Relaxed structures from a DFT study of interstitial Cu at the 90° Shockley partial in Ge (Fd-3m)

They can include metastable forms and reference structures, such as a clean host or a free molecule. Learned potentials proposed many of the starting structures, and made any amorphous part.

The defect in the dipole's cell (CuGe576, charge +1), relaxed in r2SCAN:
577
Lattice="19.6782 -19.7375 0.0104 21.9969 19.7375 -0.0297 0 0 16.0607" pbc="T T T"
Ge 20.513 -16.855 0.011
Ge 22.793 -16.018 0.012
Ge 22.698 -13.56 0.009
Ge 18.065 -12.728 0.012
Ge 24.976 -12.696 0.006
Ge 11.009 -10.291 0.016
Ge 18.026 -10.263 0.008
Ge 24.945 -10.255 0.003
Ge 20.348 -9.447 0.007
Ge 20.374 -6.985 0.007
Ge 27.259 -7.003 -0.007
Ge 15.732 -6.158 0.001
Ge 22.698 -6.164 0.003
Ge 29.566 -6.208 0.015
Ge 8.612 -6.144 0.009
Ge 29.585 -3.767 0.019
Ge 36.313 -3.774 -0.01
Ge 15.833 -3.688 0.002
Ge 22.799 -3.703 0.003
Ge 3.83 -2.878 0.02
Ge 18.205 -2.878 0.001
Ge 25.131 -2.881 -0.007
Ge 18.52 -0.426 0.009
Ge 1.132 0.415 0.027
Ge 20.854 0.419 -0.011
Ge 7.676 2.917 -0.005
Ge 21.151 2.871 0.001
Ge 14.359 3.02 0.016
Ge 30.633 3.57 0.011
Ge 23.498 3.702 0
Ge 16.661 3.766 0.003
Ge 30.651 6.08 0.018
Ge 16.721 6.202 0.006
Ge 23.608 6.164 -0.001
Ge 32.995 6.939 -0.023
Ge 19.025 7.009 -0.001
Ge 25.949 6.974 0.001
Ge 25.981 9.443 -0.002
Ge 12.158 9.458 -0.015
Ge 19.045 9.458 0.002
Ge 14.457 10.255 0.022
Ge 21.349 10.282 -0.007
Ge 28.314 10.258 0.009
Ge 21.315 12.739 -0.011
Ge 28.29 12.737 -0.004
Ge 16.713 13.521 -0.007
Ge 23.619 13.564 -0.012
Ge 23.523 16.024 -0.015
Ge 18.895 16.834 -0.019
Ge 31.896 -3.025 0.131
Ge 3.497 -0.415 0.081
Ge 7.951 0.449 0.072
Ge 14.43 12.688 0.055
Ge 13.926 0.643 0.274
Ge 32.416 -0.669 0.607
Ge 11.606 0.649 1.304
Ge 34.762 -0.632 1.639
Ge 11.045 3.002 1.841
Ge 12.198 -6.082 1.943
Ge 12.233 -3.576 1.875
Ge 24.337 0.405 1.937
Ge 8.718 7.066 1.937
Ge 17.064 -16.846 2.011
Ge 19.357 -16.01 2.022
Ge 19.241 -13.553 2.017
Ge 26.126 -13.528 1.998
Ge 14.521 -12.79 2.017
Ge 21.544 -12.73 2.015
Ge 14.503 -10.29 2.009
Ge 21.504 -10.273 2.011
Ge 28.376 -10.251 1.982
Ge 16.845 -9.461 2.019
Ge 30.689 -9.498 2.002
Ge 9.837 -9.436 2.025
Ge 23.806 -9.441 2.012
Ge 30.677 -7.08 2.008
Ge 16.874 -6.981 2.021
Ge 23.829 -6.991 2.011
Ge 9.844 -6.925 2.012
Ge 19.22 -6.169 2.017
Ge 26.139 -6.177 2.003
Ge 5.034 -3.689 2.033
Ge 19.324 -3.702 2.02
Ge 26.222 -3.725 2.005
Ge 35.189 -3.019 2.028
Ge 21.673 -2.875 2.009
Ge 28.537 -2.931 2.043
Ge 7.356 -2.827 2.043
Ge 14.678 -2.815 1.987
Ge 28.761 -0.468 1.966
Ge 21.963 -0.42 1.99
Ge 17.491 0.425 2.038
Ge 39.376 0.43 1.966
Ge 4.269 2.886 2.014
Ge 17.718 2.882 2.015
Ge 24.656 2.858 1.994
Ge 27.051 3.645 1.99
Ge 34.286 3.583 1.979
Ge 20.04 3.707 2.01
Ge 6.513 3.768 1.979
Ge 13.274 3.899 1.997
Ge 27.125 6.126 1.997
Ge 34.156 6.104 2
Ge 20.144 6.165 2.007
Ge 13.299 6.304 2.01
Ge 29.488 6.917 2.038
Ge 15.609 7.035 2.013
Ge 22.464 6.996 2.005
Ge 29.508 9.424 2.014
Ge 15.61 9.462 2.025
Ge 22.498 9.458 2.004
Ge 17.901 10.283 2.009
Ge 24.82 10.28 2.002
Ge 17.863 12.728 2.007
Ge 24.795 12.746 2
Ge 20.152 13.553 1.998
Ge 27.115 13.579 2.002
Ge 20.053 16.003 1.986
Ge 22.331 16.846 1.991
Ge 22.023 19.308 2
Ge 32.965 -6.285 2.1
Ge 15.177 -0.384 2.084
Ge 4.671 0.434 2.087
Ge 31.671 2.752 2.128
Ge 32.926 -3.859 2.159
Ge 7.086 -0.356 2.196
Ge 31.082 0.306 2.416
Cu 33.622 1.279 2.638
Ge 11.742 -0.356 3.607
Ge 11.13 -2.765 3.91
Ge 38.204 -0.44 3.916
Ge 35.768 0.38 3.874
Ge 9.89 3.854 3.861
Ge 9.874 6.277 3.921
Ge 20.522 -16.849 4.031
Ge 22.8 -16.009 4.031
Ge 15.737 -13.571 4.024
Ge 22.694 -13.559 4.023
Ge 18.059 -12.744 4.024
Ge 24.981 -12.729 4.017
Ge 11.006 -10.297 4.029
Ge 18.025 -10.278 4.022
Ge 24.938 -10.286 4.015
Ge 20.347 -9.459 4.019
Ge 27.231 -9.47 3.998
Ge 13.336 -9.427 4.01
Ge 20.375 -6.997 4.019
Ge 27.228 -7.044 4.01
Ge 13.351 -6.921 3.985
Ge 29.538 -6.316 4.014
Ge 22.694 -6.168 4.017
Ge 8.682 -6.056 4.031
Ge 15.713 -6.129 4.027
Ge 29.556 -3.912 4.031
Ge 22.794 -3.711 4.013
Ge 15.787 -3.647 4.034
Ge 8.67 -3.534 4.023
Ge 3.8 -2.889 4.03
Ge 18.182 -2.863 4.029
Ge 25.116 -2.89 4.009
Ge 3.478 -0.425 4.036
Ge 25.337 -0.433 3.987
Ge 1.152 0.426 4.009
Ge 20.871 0.417 4.033
Ge 27.651 0.381 3.952
Ge 28.15 2.811 4.042
Ge 14.295 2.909 3.981
Ge 21.163 2.872 4.014
Ge 35.527 2.871 4.028
Ge 7.625 3.016 4.014
Ge 16.607 3.712 4.017
Ge 23.513 3.699 4.003
Ge 37.861 3.701 3.993
Ge 16.698 6.166 4.019
Ge 23.62 6.167 4.006
Ge 32.988 6.929 4.031
Ge 19.007 6.986 4.012
Ge 25.964 6.98 4.002
Ge 12.161 7.071 4.014
Ge 19.035 9.438 4.011
Ge 12.152 9.49 4.021
Ge 26 9.46 4.004
Ge 14.465 10.245 4.039
Ge 21.338 10.271 4.012
Ge 28.339 10.293 4.013
Ge 21.305 12.728 4.008
Ge 28.338 12.79 4.004
Ge 16.714 13.528 4.023
Ge 23.608 13.552 4.005
Ge 23.504 16.009 3.998
Ge 18.902 16.843 3.992
Ge 36.328 -3.762 4.054
Ge 18.499 -0.409 4.085
Ge 14.035 0.447 4.063
Ge 30.637 6.075 4.082
Ge 14.445 12.667 4.074
Ge 31.786 -3.022 4.19
Ge 30.597 3.565 4.177
Ge 8.051 0.628 4.3
Ge 31.228 -0.675 4.735
Ge 10.361 0.639 5.341
Ge 28.903 -0.65 5.758
Ge 39.348 0.415 5.944
Ge 10.924 2.981 5.87
Ge 17.037 -16.859 6.043
Ge 19.338 -16.025 6.039
Ge 19.23 -13.565 6.036
Ge 26.125 -13.512 6.039
Ge 14.558 -12.735 6.032
Ge 21.534 -12.741 6.033
Ge 14.529 -10.258 6.015
Ge 21.493 -10.285 6.031
Ge 28.384 -10.261 6.001
Ge 23.796 -9.459 6.022
Ge 30.683 -9.466 6.037
Ge 9.835 -9.441 6.039
Ge 16.863 -9.444 6.026
Ge 16.89 -6.975 6.023
Ge 23.812 -7.012 6.025
Ge 30.675 -7.045 6.046
Ge 9.843 -6.936 6.034
Ge 19.232 -6.166 6.025
Ge 26.118 -6.209 6.018
Ge 12.192 -6.09 6.01
Ge 26.171 -3.773 6.022
Ge 5.016 -3.712 6.027
Ge 19.338 -3.705 6.024
Ge 12.22 -3.587 5.984
Ge 28.474 -3.029 6.011
Ge 21.685 -2.874 6.023
Ge 35.163 -2.924 6.04
Ge 7.318 -2.824 6.019
Ge 34.883 -0.458 5.974
Ge 21.978 -0.422 6.034
Ge 24.312 0.422 6.016
Ge 4.276 2.899 6.028
Ge 17.705 2.874 6.028
Ge 24.629 2.875 6.023
Ge 13.234 3.743 5.997
Ge 20.036 3.7 6.019
Ge 27 3.688 6.027
Ge 6.525 3.792 6.042
Ge 13.268 6.188 6.006
Ge 20.142 6.162 6.019
Ge 27.106 6.157 6.023
Ge 34.232 6.157 6.027
Ge 8.734 7.044 5.956
Ge 15.574 6.99 6.027
Ge 22.466 6.984 6.015
Ge 15.593 9.43 6.044
Ge 22.498 9.447 6.015
Ge 29.497 9.45 6.029
Ge 17.893 10.251 6.019
Ge 24.82 10.265 6.014
Ge 17.866 12.695 6.016
Ge 24.789 12.732 6.009
Ge 20.146 13.556 6.013
Ge 27.107 13.559 6.011
Ge 20.057 16.015 6.011
Ge 22.34 16.85 6.006
Ge 22.04 19.315 5.976
Ge 32.975 -6.275 6.089
Ge 32.95 -3.855 6.145
Ge 14.632 -2.814 6.067
Ge 6.805 -0.385 6.129
Ge 4.503 0.432 6.067
Ge 17.32 0.43 6.095
Ge 34.309 3.685 6.05
Ge 29.461 6.961 6.056
Ge 14.894 -0.346 6.202
Ge 31.994 2.796 6.15
Ge 32.607 0.383 6.438
Ge 10.23 -0.39 7.62
Ge 10.851 -2.802 7.916
Ge 27.935 0.343 7.855
Ge 36.042 0.386 7.934
Ge 9.893 3.841 7.911
Ge 20.515 -16.855 8.047
Ge 22.795 -16.017 8.044
Ge 15.741 -13.559 8.044
Ge 22.699 -13.56 8.04
Ge 18.059 -12.733 8.044
Ge 24.977 -12.694 8.037
Ge 11.007 -10.289 8.049
Ge 18.023 -10.266 8.04
Ge 24.947 -10.252 8.034
Ge 13.345 -9.451 8.025
Ge 20.345 -9.449 8.038
Ge 27.249 -9.436 8.008
Ge 13.377 -6.963 8.001
Ge 20.373 -6.987 8.038
Ge 27.265 -6.997 8.025
Ge 15.732 -6.157 8.032
Ge 22.697 -6.164 8.034
Ge 29.572 -6.197 8.047
Ge 8.611 -6.144 8.04
Ge 36.322 -3.797 8.019
Ge 8.528 -3.668 8.028
Ge 15.832 -3.688 8.033
Ge 22.798 -3.703 8.035
Ge 3.829 -2.879 8.05
Ge 18.204 -2.878 8.032
Ge 25.129 -2.879 8.027
Ge 18.519 -0.425 8.04
Ge 25.511 -0.435 7.959
Ge 38.342 -0.437 7.985
Ge 20.853 0.42 8.021
Ge 28.204 2.81 7.989
Ge 35.533 2.825 8.042
Ge 7.677 2.917 8.025
Ge 21.149 2.872 8.032
Ge 14.359 3.02 8.046
Ge 23.496 3.703 8.032
Ge 37.834 3.713 8.027
Ge 16.662 3.766 8.033
Ge 30.649 6.09 8.046
Ge 16.721 6.202 8.035
Ge 23.607 6.165 8.03
Ge 9.867 6.262 7.965
Ge 32.995 6.945 8.028
Ge 12.165 7.035 8.008
Ge 19.025 7.01 8.028
Ge 25.948 6.975 8.033
Ge 25.981 9.444 8.028
Ge 12.158 9.455 8.016
Ge 19.045 9.458 8.031
Ge 21.349 10.282 8.023
Ge 28.314 10.259 8.04
Ge 21.314 12.739 8.02
Ge 28.29 12.738 8.025
Ge 16.718 13.506 8.017
Ge 23.619 13.564 8.018
Ge 23.523 16.024 8.017
Ge 18.893 16.834 8.015
Ge 29.603 -3.752 8.057
Ge 3.496 -0.416 8.109
Ge 1.129 0.415 8.059
Ge 7.952 0.449 8.102
Ge 30.616 3.587 8.075
Ge 14.458 10.251 8.053
Ge 14.432 12.682 8.087
Ge 31.914 -2.992 8.181
Ge 13.926 0.643 8.304
Ge 32.476 -0.651 8.712
Ge 11.606 0.649 9.334
Ge 34.787 -0.632 9.753
Ge 12.233 -3.576 9.905
Ge 11.046 3.001 9.871
Ge 17.056 -16.852 10.049
Ge 19.24 -13.555 10.048
Ge 26.127 -13.528 10.029
Ge 14.507 -12.791 10.048
Ge 21.542 -12.73 10.045
Ge 14.504 -10.294 10.04
Ge 21.504 -10.273 10.041
Ge 28.376 -10.251 10.012
Ge 16.842 -9.461 10.049
Ge 30.69 -9.498 10.031
Ge 23.807 -9.44 10.042
Ge 30.68 -7.08 10.038
Ge 23.831 -6.988 10.041
Ge 9.844 -6.923 10.043
Ge 19.219 -6.169 10.047
Ge 26.141 -6.172 10.033
Ge 12.198 -6.081 9.973
Ge 26.23 -3.718 10.035
Ge 35.217 -3.019 10.043
Ge 21.672 -2.874 10.039
Ge 14.678 -2.815 10.017
Ge 28.797 -0.453 9.989
Ge 21.963 -0.42 10.021
Ge 24.335 0.407 9.969
Ge 39.373 0.422 10.013
Ge 4.272 2.885 10.044
Ge 17.719 2.883 10.046
Ge 24.655 2.86 10.025
Ge 34.173 3.536 10.031
Ge 27.05 3.646 10.022
Ge 20.04 3.709 10.042
Ge 6.515 3.768 10.009
Ge 13.274 3.898 10.027
Ge 27.126 6.128 10.028
Ge 34.163 6.058 10.025
Ge 20.144 6.167 10.038
Ge 13.3 6.302 10.04
Ge 15.609 7.033 10.044
Ge 22.464 6.996 10.036
Ge 8.718 7.066 9.967
Ge 29.507 9.427 10.045
Ge 22.498 9.458 10.035
Ge 17.902 10.281 10.039
Ge 24.819 10.28 10.033
Ge 17.864 12.725 10.039
Ge 24.794 12.746 10.031
Ge 20.151 13.555 10.03
Ge 27.115 13.578 10.033
Ge 20.052 16.005 10.021
Ge 22.33 16.846 10.022
Ge 22.02 19.308 10.03
Ge 19.349 -16.012 10.052
Ge 9.837 -9.432 10.057
Ge 16.874 -6.981 10.052
Ge 32.968 -6.287 10.13
Ge 5.034 -3.69 10.064
Ge 19.324 -3.702 10.051
Ge 28.541 -2.915 10.071
Ge 7.355 -2.828 10.073
Ge 15.178 -0.384 10.115
Ge 4.671 0.433 10.117
Ge 17.491 0.426 10.069
Ge 31.713 2.76 10.143
Ge 29.488 6.922 10.069
Ge 15.612 9.459 10.055
Ge 32.954 -3.864 10.186
Ge 7.086 -0.357 10.226
Ge 31.09 0.354 10.434
Ge 11.741 -0.356 11.638
Ge 35.763 0.355 11.845
Ge 11.13 -2.765 11.94
Ge 9.89 3.853 11.891
Ge 15.734 -13.58 12.047
Ge 24.981 -12.729 12.046
Ge 24.939 -10.286 12.045
Ge 20.345 -9.459 12.049
Ge 27.231 -9.469 12.027
Ge 13.336 -9.425 12.038
Ge 20.375 -6.998 12.048
Ge 27.23 -7.043 12.038
Ge 13.351 -6.92 12.015
Ge 29.54 -6.313 12.041
Ge 22.694 -6.167 12.046
Ge 22.795 -3.71 12.042
Ge 25.116 -2.886 12.036
Ge 25.345 -0.43 12.015
Ge 38.177 -0.439 11.958
Ge 1.155 0.425 12.037
Ge 27.659 0.379 11.969
Ge 35.498 2.826 12.002
Ge 14.295 2.909 12.012
Ge 21.165 2.873 12.046
Ge 7.625 3.016 12.044
Ge 16.607 3.713 12.049
Ge 23.515 3.699 12.035
Ge 37.819 3.689 12.013
Ge 23.62 6.167 12.037
Ge 9.874 6.276 11.951
Ge 32.998 6.929 12.04
Ge 19.007 6.988 12.045
Ge 25.965 6.98 12.033
Ge 12.161 7.07 12.044
Ge 19.034 9.44 12.045
Ge 26.001 9.46 12.035
Ge 21.338 10.271 12.043
Ge 28.34 10.292 12.045
Ge 21.304 12.728 12.039
Ge 28.338 12.79 12.036
Ge 23.607 13.552 12.036
Ge 23.503 16.009 12.029
Ge 18.899 16.847 12.026
Ge 20.525 -16.85 12.056
Ge 22.801 -16.009 12.059
Ge 22.695 -13.559 12.052
Ge 18.054 -12.747 12.052
Ge 11.008 -10.299 12.058
Ge 18.024 -10.281 12.05
Ge 8.681 -6.055 12.062
Ge 15.713 -6.128 12.057
Ge 29.564 -3.909 12.052
Ge 36.332 -3.771 12.076
Ge 15.787 -3.647 12.064
Ge 8.67 -3.534 12.054
Ge 3.8 -2.889 12.061
Ge 18.181 -2.862 12.059
Ge 3.479 -0.425 12.066
Ge 18.499 -0.409 12.117
Ge 14.035 0.447 12.094
Ge 20.872 0.418 12.064
Ge 28.161 2.81 12.067
Ge 30.645 6.082 12.11
Ge 16.698 6.166 12.051
Ge 12.152 9.488 12.051
Ge 14.466 10.24 12.069
Ge 14.448 12.661 12.102
Ge 16.716 13.524 12.056
Ge 31.793 -3.014 12.202
Ge 30.605 3.579 12.172
Ge 8.05 0.627 12.33
Ge 31.228 -0.663 12.725
Ge 10.36 0.64 13.372
Ge 28.916 -0.654 13.774
Ge 10.924 2.981 13.9
Ge 17.04 -16.861 14.046
Ge 14.53 -10.257 14.042
Ge 28.384 -10.262 14.03
Ge 26.118 -6.209 14.046
Ge 12.192 -6.09 14.04
Ge 26.172 -3.773 14.047
Ge 12.22 -3.587 14.015
Ge 28.474 -3.03 14.031
Ge 34.891 -0.452 13.964
Ge 24.317 0.422 14.044
Ge 39.359 0.412 13.959
Ge 13.234 3.743 14.028
Ge 20.036 3.7 14.05
Ge 34.325 3.675 14.042
Ge 34.237 6.149 14.039
Ge 13.267 6.188 14.036
Ge 8.734 7.044 13.986
Ge 22.466 6.984 14.046
Ge 22.498 9.447 14.046
Ge 24.82 10.265 14.045
Ge 24.789 12.732 14.04
Ge 20.146 13.556 14.044
Ge 27.107 13.559 14.042
Ge 20.057 16.013 14.036
Ge 22.339 16.851 14.037
Ge 22.044 19.317 14.007
Ge 19.339 -16.025 14.06
Ge 19.23 -13.565 14.062
Ge 26.125 -13.512 14.069
Ge 14.559 -12.734 14.053
Ge 21.534 -12.741 14.062
Ge 21.493 -10.284 14.06
Ge 23.796 -9.459 14.052
Ge 30.683 -9.466 14.066
Ge 9.836 -9.443 14.066
Ge 16.863 -9.444 14.055
Ge 16.891 -6.975 14.052
Ge 23.813 -7.012 14.054
Ge 30.675 -7.046 14.072
Ge 9.844 -6.937 14.065
Ge 32.975 -6.278 14.112
Ge 19.232 -6.166 14.054
Ge 5.016 -3.712 14.058
Ge 19.339 -3.705 14.053
Ge 21.686 -2.874 14.052
Ge 35.162 -2.919 14.058
Ge 7.317 -2.823 14.05
Ge 14.632 -2.814 14.098
Ge 21.982 -0.422 14.065
Ge 4.503 0.431 14.097
Ge 17.32 0.43 14.126
Ge 32.007 2.798 14.146
Ge 4.276 2.899 14.057
Ge 17.705 2.874 14.059
Ge 24.635 2.874 14.054
Ge 27.01 3.685 14.053
Ge 6.525 3.792 14.072
Ge 20.142 6.162 14.051
Ge 27.109 6.155 14.053
Ge 15.574 6.99 14.059
Ge 29.464 6.957 14.084
Ge 15.593 9.431 14.075
Ge 29.498 9.448 14.062
Ge 17.892 10.254 14.054
Ge 17.864 12.7 14.053
Ge 32.95 -3.858 14.157
Ge 6.805 -0.386 14.16
Ge 14.894 -0.346 14.233
Ge 32.609 0.388 14.419
Ge 10.23 -0.39 15.651
Ge 10.851 -2.802 15.947
Ge 27.945 0.338 15.874
Ge 36.059 0.395 15.918
Ge 9.892 3.841 15.941
Ge 27.246 -9.441 16.038
Ge 13.377 -6.963 16.031
Ge 25.515 -0.438 15.989
Ge 38.355 -0.438 16.001
Ge 28.21 2.805 16.02
Ge 35.578 2.837 16.025
Ge 37.869 3.724 16.037
Ge 9.867 6.263 15.995
Ge 12.165 7.037 16.039
Ge 15.747 -13.552 16.065
Ge 13.347 -9.452 16.052
Ge 8.528 -3.668 16.059
